Relaxed crystal structures

Sr3Zr2O7 (I4/mmm), relaxed in HSE06:
{"group": "I4/mmm", "cell": {"a": 4.13, "c": 20.9}, "sites": [["Sr", "2a", 0, 0, 0], ["Sr", "4e", 0, 0, 0.1865], ["Zr", "4e", 0, 0, 0.3999], ["O", "2b", 0, 0, 0.5], ["O", "4e", 0, 0, 0.3009], ["O", "8g", 0, 0.5, 0.0983]]}

Sr3Zr2O7 (Ccce), relaxed in HSE06:
{"group": "Ccce", "origin": 2, "cell": {"a": 5.752, "b": 21.303, "c": 5.752}, "sites": [["Sr", "4a", 0, 0.25, 0.25], ["Sr", "8f", 0, 0.0614, 0.25], ["Zr", "8f", 0, 0.6513, 0.25], ["O", "4b", 0, 0.25, 0.75], ["O", "8f", 0, 0.5534, 0.25], ["O", "16i", 0.1964, 0.1529, 0.0536]]}
